Relaxed structures: P4/nmm ZrSiSe(001) on I4/m Hf5Te4(110)

4 cells of ZrSiSe(001) on 2 of Hf5Te4(110), with [100] along [001]; the film is strained by +4.5% and +4.5% in the plane and −4.3% along its normal. The learned potential PET-MAD placed the film on the substrate, for up to three pairs of terminations. DFT then relaxed up to 6 Å on each side of the interface, with the rest of the substrate held and the rest of the film rigid, and the same atoms of each slab alone.

The interface (20 Hf, 16 Se, 16 Si, 16 Te and 16 Zr atoms), relaxed in r2SCAN+rVV10:
84
Lattice="3.7734 0 0 0 15.0812 0 0 0 43.2" pbc="T T F"
Te 1.885 5.839 6.827
Te 3.772 13.38 6.827
Hf 1.883 0.43 7.245
Hf 3.769 7.97 7.245
Te 3.773 2.562 7.546
Te 1.886 10.103 7.546
Hf 0 5.094 8.929
Hf 1.887 12.634 8.929
Hf 1.883 7.534 9.438
Hf 3.769 15.075 9.438
Hf 1.887 2.426 9.797
Hf 0 9.966 9.797
Te 1.887 5.004 11.149
Te 0 12.544 11.149
Hf 0 7.104 11.816
Hf 1.887 14.645 11.816
Te 0 1.761 11.925
Te 1.887 9.302 11.925
Te 0 5.779 14.392
Te 1.887 13.32 14.392
Hf 0 0.436 14.501
Hf 1.887 7.977 14.501
Te 1.887 2.539 15.107
Te 0 10.099 15.166
Hf 1.887 5.085 16.509
Hf 0 12.694 16.557
Hf 0 7.54 16.88
Hf 1.887 15.066 16.919
Hf 0 2.453 17.27
Hf 1.887 10.074 17.358
Te 0 4.987 18.716
Te 1.887 12.61 18.778
Hf 1.887 7.092 19.2
Te 1.887 1.741 19.313
Te 0 9.287 19.395
Hf 0 14.643 19.665
Se 1.886 14.586 21.842
Se 1.885 7.076 21.935
Se 1.885 3.425 22.042
Se 1.886 10.886 21.998
Zr 3.772 1.534 23.004
Zr 3.772 5.211 23.042
Zr 3.772 9.041 22.994
Zr 3.772 12.681 23.012
Si 1.885 1.453 25.087
Si 3.772 3.349 25.11
Si 1.885 5.238 25.125
Si 3.772 7.127 25.095
Si 1.885 8.996 25.1
Si 3.772 10.87 25.106
Si 1.885 12.777 25.102
Si 3.772 14.655 25.059
Zr 1.885 3.346 27.229
Zr 1.885 7.116 27.229
Zr 1.885 10.886 27.229
Zr 1.885 14.656 27.229
Se 3.772 1.459 28.177
Se 3.772 5.229 28.177
Se 3.772 9 28.177
Se 3.772 12.77 28.177
Se 1.885 3.344 30.202
Se 1.885 7.114 30.202
Se 1.885 10.885 30.202
Se 1.885 14.655 30.202
Zr 3.772 1.46 31.149
Zr 3.772 5.23 31.149
Zr 3.772 9 31.149
Zr 3.772 12.771 31.149
Si 1.886 1.463 33.269
Si 3.768 3.342 33.269
Si 1.886 5.233 33.269
Si 3.768 7.113 33.269
Si 1.886 9.004 33.269
Si 3.768 10.883 33.269
Si 1.886 12.774 33.269
Si 3.768 14.653 33.269
Zr 1.887 3.346 35.388
Zr 1.887 7.116 35.388
Zr 1.887 10.887 35.388
Zr 1.887 14.657 35.388
Se 0 1.462 36.421
Se 0 5.233 36.421
Se 0 9.003 36.421
Se 0 12.773 36.421

The strained slab of P4/nmm ZrSiSe(001) alone (16 Se, 16 Si and 16 Zr atoms), relaxed in r2SCAN+rVV10:
48
Lattice="3.7734 0 0 0 15.0812 0 0 0 28" pbc="T T F"
Se 1.888 3.344 6.768
Se 1.888 7.114 6.768
Se 1.888 10.884 6.768
Se 1.888 14.655 6.768
Zr 0.001 1.459 7.801
Zr 0.001 5.229 7.801
Zr 0.001 8.999 7.801
Zr 0.001 12.77 7.801
Si 1.885 1.456 9.92
Si 3.772 3.344 9.919
Si 1.885 5.226 9.92
Si 3.772 7.114 9.919
Si 1.885 8.996 9.92
Si 3.772 10.885 9.919
Si 1.885 12.767 9.92
Si 3.772 14.655 9.919
Zr 1.887 3.341 12.04
Zr 1.887 7.112 12.04
Zr 1.887 10.882 12.04
Zr 1.887 14.652 12.04
Se 0 1.455 12.988
Se 0 5.225 12.988
Se 0 8.996 12.988
Se 0 12.766 12.988
Se 1.886 3.34 15.013
Se 1.886 7.11 15.013
Se 1.886 10.881 15.013
Se 1.886 14.651 15.013
Zr 0 1.456 15.96
Zr 0 5.226 15.96
Zr 0 8.996 15.96
Zr 0 12.767 15.96
Si 1.888 1.459 18.08
Si 3.77 3.338 18.08
Si 1.888 5.229 18.08
Si 3.77 7.109 18.08
Si 1.888 9 18.08
Si 3.77 10.879 18.08
Si 1.888 12.77 18.08
Si 3.77 14.649 18.08
Zr 1.889 3.342 20.199
Zr 1.889 7.112 20.199
Zr 1.889 10.883 20.199
Zr 1.889 14.653 20.199
Se 0.002 1.458 21.232
Se 0.002 5.229 21.232
Se 0.002 8.999 21.232
Se 0.002 12.769 21.232
